Relaxed structures from a DFT study of the reaction O-Hf(NEtMe)3* + H2S → O-Hf(NEtMe)2(SH)* + HNEtMe (co-reactant's ligand exchange; following O-H* + Hf(NEtMe)4 → O-Hf(NEtMe)3* + HNEtMe; the grafted Hf is bonded to one O and one OH of the surface) on α-cristobalite SiO2(101) with 4.9 single silanols per nm²

They can include metastable forms and reference structures, such as a clean host or a free molecule. Learned potentials proposed many of the starting structures, and made any amorphous part.

A slab (C6H32HfN2O64SSi32), relaxed in r2SCAN+rVV10 with the first 40 atoms held:
138
Lattice="12.8567 0 0 -2.0524 12.6918 0 0 0 27.5" pbc="T T F"
H 7.08 2.814 6
H 3.353 5.987 6
H -0.375 9.16 6
H 8.755 12.333 6
H 1.73 0.184 6.474
H 10.859 3.357 6.474
H 7.132 6.53 6.474
H 3.405 9.703 6.474
O 5.86 1.102 7.332
O 2.133 4.275 7.332
O 11.262 7.448 7.332
O 7.535 10.621 7.332
Si 6.589 2.542 7.355
Si 2.862 5.715 7.355
Si -0.866 8.888 7.355
Si 8.264 12.061 7.355
Si 2.254 0.294 7.843
O 9.266 0.518 7.774
Si 11.383 3.467 7.843
O 5.539 3.691 7.774
Si 7.656 6.64 7.843
O 1.812 6.864 7.774
Si 3.929 9.813 7.843
O 10.942 10.037 7.774
O 0 2.816 7.898
O 9.129 5.989 7.898
O 5.402 9.162 7.898
O 1.675 12.335 7.898
Si 5.232 0.017 8.345
O 2.383 1.84 8.29
Si 1.505 3.19 8.345
O 11.512 5.013 8.29
Si 10.634 6.363 8.345
O 7.785 8.186 8.29
Si 6.907 9.536 8.345
O 4.058 11.358 8.29
O 7.806 2.577 8.414
O 4.078 5.75 8.414
O 0.351 8.923 8.414
O 9.48 12.096 8.414
Si 1.651 8.063 8.848
Si 9.107 1.719 8.855
O 10.407 2.676 8.865
Si 5.379 4.894 8.853
O 6.68 5.85 8.863
O 2.951 9.022 8.863
Si 10.781 11.237 8.855
O -0.776 12.196 8.863
O 5.215 0.661 9.828
O 1.509 3.842 9.816
O 10.65 7.01 9.822
O 6.93 10.192 9.818
O 1.467 7.44 10.325
O 8.934 1.146 10.359
O 5.202 4.33 10.357
O 10.599 10.66 10.353
O 9.183 5.368 11.247
O 5.438 8.552 11.216
Si 4.542 0.469 11.284
O 0.058 2.194 11.26
Si 0.832 3.618 11.257
Si 9.971 6.783 11.262
Si 6.246 9.953 11.252
O 1.681 11.762 11.297
O 3.573 1.708 11.639
O -0.194 4.825 11.578
O 8.955 7.996 11.587
O 5.233 11.169 11.587
Si 9.402 1.375 11.896
Si 5.668 4.573 11.891
Si 1.93 7.701 11.853
Si 11.072 10.876 11.891
O 3.401 7.101 12.147
O 2.051 9.277 12.141
O 10.867 0.773 12.184
O 7.129 3.951 12.169
O 5.801 6.147 12.234
O -0.326 10.254 12.162
O -1.671 12.447 12.246
O 9.501 2.943 12.257
O 5.742 0.48 12.381
Si 12.425 1.139 12.397
O 1.993 3.675 12.375
Si 8.68 4.325 12.389
O 11.125 6.81 12.396
Si 4.943 7.506 12.359
O 7.395 9.97 12.39
Si 1.23 10.649 12.401
Si -0.404 5.946 12.731
Si 8.725 9.114 12.739
Si 5.004 12.307 12.707
O 8.334 0.591 12.838
Si 3.323 2.844 12.78
O 0.869 6.94 12.812
O 9.993 10.111 12.83
O 4.601 3.834 12.851
O 5.182 8.21 13.814
O -0.175 1.795 13.866
O 8.927 4.998 13.852
O 1.581 11.193 13.857
O 4.661 11.564 14.146
H 0.743 1.794 14.177
O 2.949 2.208 14.215
H 9.837 4.96 14.179
O -0.745 5.231 14.155
H 6.088 8.16 14.151
O 8.366 8.393 14.156
H 8.777 7.543 14.346
H 4.996 10.664 14.271
H -0.301 4.402 14.36
H 2.35 8.427 14.697
H 3.672 1.916 14.82
H -0.952 10.517 15.118
H 6.26 1.402 15.193
H 2.095 0.098 15.377
Hf 2.594 11.511 15.529
H 10.68 11.745 15.472
C 2.139 8.249 15.754
H 1.91 7.189 15.87
C -1.314 11.211 15.879
H 1.246 8.819 16.027
S 5.264 1.188 16.073
H 4.199 8.03 16.313
C -0.212 12.195 16.261
N 3.668 10.051 16.429
C 3.335 8.648 16.597
H 5.763 9.842 16.695
H -1.657 10.631 16.737
N 1.006 11.553 16.757
H 1.47 0.215 17.013
H 5.127 11.471 16.99
C 4.908 10.405 17.102
H 3.136 8.437 17.66
H 0.092 10.229 18.142
C 0.862 11.01 18.092
H 4.859 10.19 18.178
H 1.805 10.571 18.42
H 0.582 11.794 18.809

A slab (C6H32HfN2O64SSi32), relaxed in r2SCAN+rVV10 with the first 40 atoms held:
138
Lattice="12.8567 0 0 -2.0524 12.6918 0 0 0 27.5" pbc="T T F"
H 7.08 2.814 6
H 3.353 5.987 6
H -0.375 9.16 6
H 8.755 12.333 6
H 1.73 0.184 6.474
H 10.859 3.357 6.474
H 7.132 6.53 6.474
H 3.405 9.703 6.474
O 5.86 1.102 7.332
O 2.133 4.275 7.332
O 11.262 7.448 7.332
O 7.535 10.621 7.332
Si 6.589 2.542 7.355
Si 2.862 5.715 7.355
Si -0.866 8.888 7.355
Si 8.264 12.061 7.355
Si 2.254 0.294 7.843
O 9.266 0.518 7.774
Si 11.383 3.467 7.843
O 5.539 3.691 7.774
Si 7.656 6.64 7.843
O 1.812 6.864 7.774
Si 3.929 9.813 7.843
O 10.942 10.037 7.774
O 0 2.816 7.898
O 9.129 5.989 7.898
O 5.402 9.162 7.898
O 1.675 12.335 7.898
Si 5.232 0.017 8.345
O 2.383 1.84 8.29
Si 1.505 3.19 8.345
O 11.512 5.013 8.29
Si 10.634 6.363 8.345
O 7.785 8.186 8.29
Si 6.907 9.536 8.345
O 4.058 11.358 8.29
O 7.806 2.577 8.414
O 4.078 5.75 8.414
O 0.351 8.923 8.414
O 9.48 12.096 8.414
Si 1.651 8.062 8.849
Si 9.105 1.719 8.851
O 10.407 2.675 8.865
Si 5.379 4.893 8.851
O 6.68 5.851 8.863
O 2.951 9.022 8.863
Si 10.781 11.238 8.855
O -0.776 12.196 8.863
O 5.227 0.692 9.811
O 1.521 3.816 9.83
O 10.655 6.999 9.827
O 6.911 10.188 9.824
O 8.913 1.138 10.349
O 1.474 7.442 10.33
O 5.205 4.32 10.35
O 10.598 10.665 10.355
Si 4.54 0.457 11.25
O 5.472 8.52 11.241
O 1.706 11.734 11.196
O 0.053 2.184 11.281
Si 0.855 3.592 11.279
O 9.202 5.344 11.257
Si 9.988 6.761 11.272
Si 6.26 9.931 11.272
O 3.557 1.671 11.641
O -0.155 4.817 11.59
O 8.972 7.971 11.603
O 5.227 11.118 11.652
Si 9.403 1.349 11.878
Si 5.677 4.546 11.883
Si 1.944 7.699 11.858
Si 11.088 10.868 11.89
O 10.865 0.727 12.126
O 3.412 7.09 12.149
O 2.074 9.277 12.14
O -0.299 10.257 12.13
O 7.141 3.919 12.152
O 5.81 6.113 12.246
O 5.739 0.463 12.345
O 9.516 2.912 12.256
Si 1.256 10.658 12.336
O -1.661 12.435 12.267
Si 12.41 1.114 12.399
O 2.005 3.627 12.411
Si 8.69 4.293 12.387
O 11.144 6.783 12.405
Si 4.958 7.476 12.378
O 7.429 9.962 12.388
Si -0.377 5.934 12.743
Si 8.752 9.1 12.746
Si 4.995 12.302 12.72
O 8.338 0.57 12.828
Si 3.34 2.796 12.803
O 4.616 3.797 12.836
O 0.884 6.946 12.823
O 10.029 10.084 12.834
O 5.187 8.155 13.845
O 1.636 11.288 13.753
O -0.248 1.77 13.874
O 8.921 4.949 13.861
H 6.197 1.894 14.164
O 3.05 2.155 14.246
H 9.831 4.919 14.187
O -0.703 5.21 14.167
H 6.101 8.137 14.163
O 8.382 8.392 14.167
O 4.594 11.672 14.197
H -0.273 4.366 14.343
H 0.554 1.532 14.356
H 8.821 7.563 14.381
H 4.961 10.815 14.446
H 2.565 8.694 14.705
H 3.764 1.793 14.838
C 6.164 1.962 15.249
H 5.959 3.012 15.489
Hf 2.441 11.841 15.452
H 7.16 1.716 15.642
C 2.147 8.55 15.704
N 5.141 1.081 15.798
H 1.966 7.482 15.834
H 1.183 9.062 15.762
S 0.132 11.925 16.386
N 3.392 10.483 16.61
H 4.058 8.502 16.677
C 3.114 9.062 16.755
H 4.312 3.406 17.03
H 2.979 2.246 17.132
C 4.934 1.341 17.232
H 5.398 10.345 17.271
H 4.709 11.97 17.323
C 3.972 2.488 17.512
C 4.478 10.911 17.474
H 4.539 0.433 17.718
H 5.907 1.525 17.709
H 0.407 12.022 17.696
H 2.717 8.865 17.763
H 4.236 10.768 18.537
H 3.898 2.678 18.585

A slab (C9H41HfN3O64SSi32), relaxed in r2SCAN+rVV10 with the first 40 atoms held:
151
Lattice="12.8567 0 0 -2.0524 12.6918 0 0 0 27.5" pbc="T T F"
H 7.08 2.814 6
H 3.353 5.987 6
H -0.375 9.16 6
H 8.755 12.333 6
H 1.73 0.184 6.474
H 10.859 3.357 6.474
H 7.132 6.53 6.474
H 3.405 9.703 6.474
O 5.86 1.102 7.332
O 2.133 4.275 7.332
O 11.262 7.448 7.332
O 7.535 10.621 7.332
Si 6.589 2.542 7.355
Si 2.862 5.715 7.355
Si -0.866 8.888 7.355
Si 8.264 12.061 7.355
Si 2.254 0.295 7.843
O 9.267 0.518 7.773
Si 11.383 3.467 7.843
O 5.539 3.691 7.773
Si 7.656 6.64 7.843
O 1.812 6.864 7.773
Si 3.929 9.813 7.843
O 10.941 10.037 7.773
O 0 2.816 7.898
O 9.129 5.989 7.898
O 5.402 9.162 7.898
O 1.675 12.335 7.898
Si 5.232 0.017 8.345
O 2.383 1.84 8.29
Si 1.505 3.19 8.345
O 11.512 5.013 8.29
Si 10.634 6.363 8.345
O 7.785 8.186 8.29
Si 6.907 9.536 8.345
O 4.058 11.358 8.29
O 7.806 2.577 8.414
O 4.078 5.75 8.414
O 0.351 8.923 8.414
O 9.481 12.096 8.414
Si 5.379 4.891 8.85
Si 9.107 1.721 8.85
O 10.407 2.678 8.864
O 6.679 5.85 8.862
Si 1.651 8.062 8.851
O 2.952 9.02 8.863
Si 10.784 11.239 8.852
O -0.777 12.199 8.862
O 5.217 0.691 9.808
O 1.518 3.825 9.827
O 10.656 7.006 9.824
O 6.893 10.183 9.829
O 5.204 4.295 10.339
O 1.465 7.454 10.335
O 8.941 1.143 10.354
O 10.615 10.66 10.351
Si 4.527 0.46 11.247
O 9.179 5.361 11.24
O 1.702 11.733 11.217
O 0.039 2.197 11.268
Si 0.847 3.605 11.273
Si 9.979 6.768 11.261
O 5.446 8.551 11.284
Si 6.239 9.958 11.286
O 3.538 1.677 11.621
O -0.163 4.828 11.588
O 8.961 7.98 11.589
O 5.238 11.169 11.664
Si 9.409 1.379 11.886
Si 5.666 4.536 11.872
Si 1.937 7.706 11.865
Si -1.756 10.88 11.885
O 3.398 7.076 12.143
O 10.863 0.753 12.196
O 9.526 2.946 12.244
O 7.133 3.918 12.155
O 5.802 6.11 12.192
O 2.07 9.278 12.164
O -0.295 10.271 12.165
O -1.665 12.45 12.249
O 5.728 0.489 12.336
Si 12.421 1.135 12.401
O 1.99 3.626 12.411
Si 8.677 4.314 12.377
O 11.128 6.791 12.4
Si 4.942 7.463 12.384
O 7.428 9.977 12.388
Si 1.268 10.67 12.38
Si -0.39 5.946 12.74
Si 8.751 9.113 12.723
Si 4.987 12.349 12.738
O 8.338 0.618 12.837
Si 3.328 2.789 12.796
O 4.601 3.796 12.829
O 0.869 6.955 12.828
O 10.018 10.107 12.815
O 8.915 4.986 13.844
O 1.646 11.298 13.79
O -0.197 1.782 13.877
O 5.155 8.058 13.88
H 0.711 1.749 14.214
H 6.128 1.84 14.232
O 3.025 2.13 14.227
H 9.826 4.95 14.168
O -0.732 5.226 14.162
H 6.068 8.162 14.174
O 8.419 8.413 14.164
O 4.606 11.772 14.227
H 8.797 7.543 14.333
H -0.283 4.399 14.363
H 7.981 11.904 14.538
H 2.856 8.926 14.769
H 5.354 11.468 14.786
H 3.737 1.759 14.855
H -0.237 12.651 14.971
H -0.986 10.273 15.055
H 10.516 11.408 15.148
C 6.052 1.973 15.309
H 5.863 3.041 15.477
H 7.85 10.229 15.51
Hf 2.5 11.812 15.525
C -1.457 11.041 15.673
S 7.436 11.496 15.699
H 7.029 1.736 15.756
H 2.431 7.568 15.797
C 2.499 8.656 15.766
N 4.975 1.155 15.871
H 1.49 9.06 15.906
C -0.482 12.184 15.93
H 1.073 0.267 16.539
H 11.059 10.578 16.6
N 0.759 11.771 16.572
H 3.896 3.546 16.727
H 4.438 8.707 16.699
C 3.45 9.177 16.831
N 3.573 10.621 16.777
H 2.669 2.304 16.988
C 4.689 1.592 17.254
C 3.63 2.683 17.341
H 5.625 1.942 17.712
H 4.576 12.219 17.714
H 3.094 8.87 17.829
H 5.438 10.677 17.778
C 4.438 11.138 17.815
H 4.358 0.74 17.856
C 0.568 11.382 17.952
H -0.103 10.52 18.062
H 3.509 3.022 18.372
H 1.524 11.109 18.403
H 0.135 12.205 18.544
H 4.035 10.943 18.821

A slab (C9H41HfN3O64SSi32), relaxed in r2SCAN+rVV10 with the first 40 atoms held:
151
Lattice="12.8567 0 0 -2.0524 12.6918 0 0 0 27.5" pbc="T T F"
H 7.08 2.814 6
H 3.353 5.987 6
H -0.375 9.16 6
H 8.755 12.333 6
H 1.73 0.184 6.474
H 10.859 3.357 6.474
H 7.132 6.53 6.474
H 3.405 9.703 6.474
O 5.86 1.102 7.332
O 2.133 4.275 7.332
O 11.262 7.448 7.332
O 7.535 10.621 7.332
Si 6.589 2.542 7.355
Si 2.862 5.715 7.355
Si -0.866 8.888 7.355
Si 8.264 12.061 7.355
Si 2.254 0.295 7.843
O 9.267 0.518 7.773
Si 11.383 3.467 7.843
O 5.539 3.691 7.773
Si 7.656 6.64 7.843
O 1.812 6.864 7.773
Si 3.929 9.813 7.843
O 10.941 10.037 7.773
O 0 2.816 7.898
O 9.129 5.989 7.898
O 5.402 9.162 7.898
O 1.675 12.335 7.898
Si 5.232 0.017 8.345
O 2.383 1.84 8.29
Si 1.505 3.19 8.345
O 11.512 5.013 8.29
Si 10.634 6.363 8.345
O 7.785 8.186 8.29
Si 6.907 9.536 8.345
O 4.058 11.358 8.29
O 7.806 2.577 8.414
O 4.078 5.75 8.414
O 0.351 8.923 8.414
O 9.481 12.096 8.414
Si 1.647 8.063 8.847
Si 9.107 1.72 8.85
O 10.407 2.677 8.864
Si 5.378 4.893 8.852
O 6.68 5.849 8.863
O 2.953 9.016 8.865
Si 10.785 11.239 8.85
O -0.776 12.2 8.862
O 5.23 0.682 9.813
O 1.536 3.819 9.829
O 10.643 7.001 9.827
O 6.909 10.16 9.837
O 1.417 7.455 10.322
O 10.628 10.658 10.348
O 8.943 1.136 10.352
O 5.192 4.325 10.351
O 0.074 2.16 11.247
O 1.768 11.666 11.202
Si 4.565 0.409 11.256
Si 0.878 3.568 11.276
O 9.227 5.327 11.265
Si 10.005 6.746 11.284
O 5.479 8.505 11.301
Si 6.285 9.907 11.301
O -0.138 4.778 11.611
O 8.979 7.939 11.65
O 3.558 1.6 11.657
O 5.268 11.106 11.682
Si 1.945 7.652 11.837
Si 9.433 1.352 11.879
Si 5.679 4.513 11.884
Si -1.718 10.866 11.873
O 3.41 6.995 12.004
O 7.15 3.882 12.1
O -0.257 10.239 12.126
O 10.893 0.72 12.158
O 2.113 9.215 12.191
O 5.767 0.429 12.343
O 9.542 2.912 12.262
O 5.807 6.072 12.294
O -1.614 12.433 12.25
Si 12.448 1.106 12.382
O 2.022 3.567 12.415
Si 8.686 4.278 12.382
O 11.182 6.769 12.39
Si 4.924 7.418 12.374
O 7.468 9.925 12.403
Si 1.306 10.613 12.361
Si 5.032 12.298 12.744
O 8.378 0.57 12.833
Si 3.358 2.734 12.813
O 4.635 3.732 12.831
Si -0.36 5.903 12.755
O 0.915 6.898 12.832
Si 8.813 9.096 12.772
O 10.062 10.111 12.812
O 1.677 11.246 13.775
O -0.199 1.767 13.858
O 8.831 4.929 13.864
O 5.105 7.988 13.887
H 4.69 8.821 14.128
H 0.696 1.718 14.223
H 6.165 1.793 14.229
H 9.728 5.052 14.199
O -0.696 5.196 14.182
O 4.676 11.701 14.236
O 3.062 2.098 14.258
H -0.334 4.317 14.336
O 8.689 8.484 14.272
H 8.138 7.702 14.381
H 8.034 11.975 14.55
H 2.51 8.669 14.828
H 5.46 11.511 14.804
H 3.776 1.725 14.871
H -0.988 10.26 15.044
H -0.212 12.634 14.967
H 10.529 11.409 15.142
C 6.118 1.898 15.311
H 7.879 10.242 15.413
H 5.935 2.961 15.511
Hf 2.509 11.747 15.51
H 7.107 1.652 15.724
C -1.448 11.033 15.665
S 7.496 11.506 15.691
N 5.058 1.067 15.88
C 2.193 8.505 15.863
C -0.462 12.166 15.924
H 2.023 7.435 15.981
H 1.238 9.019 16.004
H 1.103 0.253 16.535
H 11.064 10.569 16.59
N 0.776 11.738 16.563
H 4.165 8.423 16.73
N 3.516 10.42 16.684
H 3.98 3.418 16.828
C 3.236 9.005 16.847
H 2.775 2.152 17.082
C 4.808 1.463 17.281
C 3.738 2.535 17.425
H 4.718 11.954 17.489
H 5.444 10.343 17.563
C 4.493 10.893 17.643
H 5.753 1.811 17.72
H 4.506 0.591 17.872
H 2.888 8.812 17.876
C 0.587 11.345 17.942
H -0.095 10.491 18.051
H 1.541 11.058 18.388
H 3.636 2.845 18.467
H 0.168 12.171 18.54
H 4.14 10.775 18.679

A slab (C9H41HfN3O64SSi32), relaxed in r2SCAN+rVV10 with the first 40 atoms held:
151
Lattice="12.8567 0 0 -2.0524 12.6918 0 0 0 27.5" pbc="T T F"
H 7.08 2.814 6
H 3.353 5.987 6
H -0.375 9.16 6
H 8.755 12.333 6
H 1.73 0.184 6.474
H 10.859 3.357 6.474
H 7.132 6.53 6.474
H 3.405 9.703 6.474
O 5.86 1.102 7.332
O 2.133 4.275 7.332
O 11.262 7.448 7.332
O 7.535 10.621 7.332
Si 6.589 2.542 7.355
Si 2.862 5.715 7.355
Si -0.866 8.888 7.355
Si 8.264 12.061 7.355
Si 2.254 0.295 7.843
O 9.267 0.518 7.773
Si 11.383 3.467 7.843
O 5.539 3.691 7.773
Si 7.656 6.64 7.843
O 1.812 6.864 7.773
Si 3.929 9.813 7.843
O 10.941 10.037 7.773
O 0 2.816 7.898
O 9.129 5.989 7.898
O 5.402 9.162 7.898
O 1.675 12.335 7.898
Si 5.232 0.017 8.345
O 2.383 1.84 8.29
Si 1.505 3.19 8.345
O 11.512 5.013 8.29
Si 10.634 6.363 8.345
O 7.785 8.186 8.29
Si 6.907 9.536 8.345
O 4.058 11.358 8.29
O 7.806 2.577 8.414
O 4.078 5.75 8.414
O 0.351 8.923 8.414
O 9.481 12.096 8.414
Si 9.101 1.721 8.84
O 10.408 2.669 8.868
Si 5.38 4.892 8.852
O 6.68 5.851 8.862
Si 1.651 8.062 8.852
O 2.952 9.02 8.863
Si 10.782 11.239 8.858
O -0.775 12.197 8.862
O 5.226 0.679 9.814
O 1.536 3.798 9.839
O 10.661 6.998 9.828
O 6.923 10.182 9.826
O 8.853 1.13 10.322
O 1.469 7.455 10.338
O 5.219 4.316 10.351
O 10.608 10.688 10.368
O 9.251 5.303 11.249
O 5.492 8.493 11.228
O 1.73 11.714 11.231
Si 4.555 0.442 11.261
O 0.105 2.158 11.313
Si 0.903 3.569 11.303
Si 10.013 6.731 11.276
Si 6.269 9.908 11.269
O -0.118 4.788 11.609
O 8.975 7.922 11.622
O 5.234 11.09 11.649
O 3.577 1.656 11.65
Si 9.399 1.313 11.828
Si 5.703 4.528 11.882
Si 1.951 7.694 11.867
Si 11.09 10.872 11.908
O 10.856 0.646 11.972
O 7.174 3.906 12.135
O 3.424 7.078 12.124
O -0.295 10.269 12.148
O 9.542 2.865 12.239
O 2.071 9.264 12.186
O 5.771 0.454 12.341
O 5.828 6.097 12.251
Si 12.359 1.104 12.38
O 2.048 3.602 12.438
Si 8.726 4.255 12.375
O 11.172 6.761 12.403
Si 4.969 7.456 12.368
O 7.437 9.934 12.39
Si 1.265 10.656 12.384
O -1.698 12.424 12.356
Si 8.757 9.065 12.746
Si 5.012 12.276 12.716
O 8.368 0.536 12.815
Si 3.383 2.764 12.835
O 4.656 3.774 12.839
Si -0.351 5.908 12.754
O 0.905 6.924 12.836
O 10.026 10.058 12.827
O 12.402 1.849 13.823
O 5.184 8.146 13.831
O 1.622 11.278 13.806
O 8.971 4.896 13.854
H 6.255 1.773 14.237
H 9.891 4.897 14.154
O -0.688 5.184 14.175
H 6.089 8.115 14.172
O 8.395 8.391 14.185
O 4.651 11.674 14.203
O 3.154 2.114 14.276
H -0.272 4.328 14.334
H 8.843 7.574 14.424
H 11.949 1.386 14.546
H 4.974 10.803 14.471
H 8.313 11.853 14.489
H 2.581 8.656 14.808
H 3.878 1.767 14.878
H -0.78 10.207 15.022
H 9.25 0.594 15.132
H -0.301 12.662 15.119
H 10.602 11.145 15.236
C 6.206 1.887 15.319
H 6.035 2.955 15.507
Hf 2.503 11.783 15.517
S 8.258 12.605 15.603
H 7.194 1.638 15.738
C -1.315 10.861 15.713
N 5.145 1.071 15.896
C 2.293 8.51 15.852
H 2.13 7.442 16.003
H 1.342 9.023 16.025
C -0.471 12.089 16.036
H 4.307 8.47 16.598
H -1.56 10.288 16.609
N 3.621 10.45 16.58
N 0.816 11.75 16.638
H 1.025 0.067 16.713
C 3.377 9.033 16.777
H 4.059 3.413 16.866
H 2.869 2.132 17.104
H 5.677 10.4 17.11
H 4.919 11.994 17.192
C 4.908 1.464 17.299
C 4.745 10.928 17.365
C 3.826 2.523 17.454
H 5.854 1.821 17.729
H 3.1 8.84 17.827
H 4.625 0.587 17.893
C 0.701 11.355 18.024
H 0.025 10.5 18.165
H 4.579 10.789 18.444
H 1.677 11.063 18.418
H 3.721 2.822 18.499
H 0.316 12.179 18.646

A slab (C9H41HfN3O64SSi32), relaxed in r2SCAN+rVV10 with the first 40 atoms held:
151
Lattice="12.8567 0 0 -2.0524 12.6918 0 0 0 27.5" pbc="T T F"
H 7.08 2.814 6
H 3.353 5.987 6
H -0.375 9.16 6
H 8.755 12.333 6
H 1.73 0.184 6.474
H 10.859 3.357 6.474
H 7.132 6.53 6.474
H 3.405 9.703 6.474
O 5.86 1.102 7.332
O 2.133 4.275 7.332
O 11.262 7.448 7.332
O 7.535 10.621 7.332
Si 6.589 2.542 7.355
Si 2.862 5.715 7.355
Si -0.866 8.888 7.355
Si 8.264 12.061 7.355
Si 2.254 0.294 7.843
O 9.266 0.518 7.774
Si 11.383 3.467 7.843
O 5.539 3.691 7.774
Si 7.656 6.64 7.843
O 1.812 6.864 7.774
Si 3.929 9.813 7.843
O 10.942 10.037 7.774
O 0 2.816 7.898
O 9.129 5.989 7.898
O 5.402 9.162 7.898
O 1.675 12.335 7.898
Si 5.232 0.017 8.345
O 2.383 1.84 8.29
Si 1.505 3.19 8.345
O 11.512 5.013 8.29
Si 10.634 6.363 8.345
O 7.785 8.186 8.29
Si 6.907 9.536 8.345
O 4.058 11.358 8.29
O 7.806 2.577 8.414
O 4.078 5.75 8.414
O 0.351 8.923 8.414
O 9.48 12.096 8.414
Si 9.108 1.72 8.851
O 10.407 2.678 8.864
Si 5.378 4.891 8.85
O 6.678 5.85 8.863
Si 1.651 8.063 8.851
O 2.952 9.021 8.863
Si 10.784 11.239 8.852
O -0.777 12.2 8.862
O 5.218 0.692 9.808
O 1.517 3.827 9.827
O 10.655 7.006 9.824
O 6.894 10.185 9.828
O 5.204 4.293 10.339
O 1.469 7.456 10.336
O 8.944 1.139 10.353
O 10.617 10.658 10.35
Si 4.528 0.466 11.248
O 9.177 5.369 11.247
O 1.7 11.741 11.22
O 0.035 2.207 11.273
Si 0.847 3.612 11.273
Si 9.978 6.775 11.263
O 5.447 8.556 11.285
Si 6.24 9.963 11.285
O 3.541 1.685 11.618
O -0.159 4.839 11.589
O 8.965 7.99 11.592
O 5.239 11.174 11.661
Si 9.411 1.38 11.884
Si 5.668 4.537 11.87
Si 1.941 7.714 11.866
Si -1.753 10.884 11.882
O 3.401 7.083 12.149
O 10.864 0.754 12.2
O 9.528 2.949 12.235
O 7.134 3.918 12.155
O 5.804 6.113 12.185
O 2.074 9.287 12.16
O -0.294 10.274 12.166
O -1.659 12.456 12.234
O 5.729 0.493 12.336
Si 12.423 1.137 12.401
O 1.992 3.633 12.41
Si 8.678 4.314 12.378
O 11.129 6.798 12.4
Si 4.948 7.466 12.384
O 7.428 9.985 12.387
Si 1.269 10.675 12.382
Si -0.387 5.956 12.741
Si 8.753 9.124 12.723
Si 4.988 12.353 12.737
O 8.338 0.622 12.837
Si 3.329 2.795 12.795
O 4.603 3.801 12.831
O 0.872 6.966 12.829
O 10.02 10.117 12.816
O 1.647 11.301 13.793
O -0.19 1.771 13.881
O 8.916 4.973 13.851
O 5.171 8.056 13.88
H 0.721 1.751 14.208
H 6.128 1.813 14.248
O 3.02 2.135 14.225
H 9.828 4.94 14.172
O -0.729 5.241 14.165
H 6.086 8.154 14.169
O 8.417 8.43 14.167
O 4.608 11.774 14.226
H -0.256 4.432 14.385
H 8.828 7.58 14.358
H 7.98 11.922 14.547
H 2.879 8.95 14.744
H 5.357 11.475 14.785
H 3.727 1.757 14.853
H -0.996 10.308 15.044
H -0.204 12.678 15.022
H 10.531 11.471 15.149
C 6.042 1.956 15.323
H 5.859 3.026 15.479
H 7.846 10.239 15.504
Hf 2.505 11.8 15.532
H 2.521 7.553 15.742
C 2.551 8.643 15.741
C -1.456 11.072 15.674
S 7.435 11.505 15.704
H 7.012 1.717 15.782
N 4.955 1.149 15.884
H 1.534 9.01 15.912
C -0.458 12.186 15.967
H 1.114 0.26 16.599
H 4.504 8.723 16.644
H 11.04 10.596 16.587
N 0.776 11.729 16.592
H 4.008 3.613 16.703
C 3.507 9.165 16.801
N 3.593 10.612 16.774
H 2.696 2.459 16.943
C 4.658 1.611 17.256
C 3.673 2.772 17.313
H 5.602 1.902 17.739
H 4.537 12.222 17.749
H 4.253 0.784 17.844
H 3.175 8.83 17.798
H 5.45 10.71 17.786
C 4.436 11.135 17.827
H -0.095 10.419 18.025
C 0.578 11.284 17.954
H 3.556 3.124 18.34
H 1.531 10.991 18.396
H 0.143 12.081 18.578
H 4.033 10.907 18.826
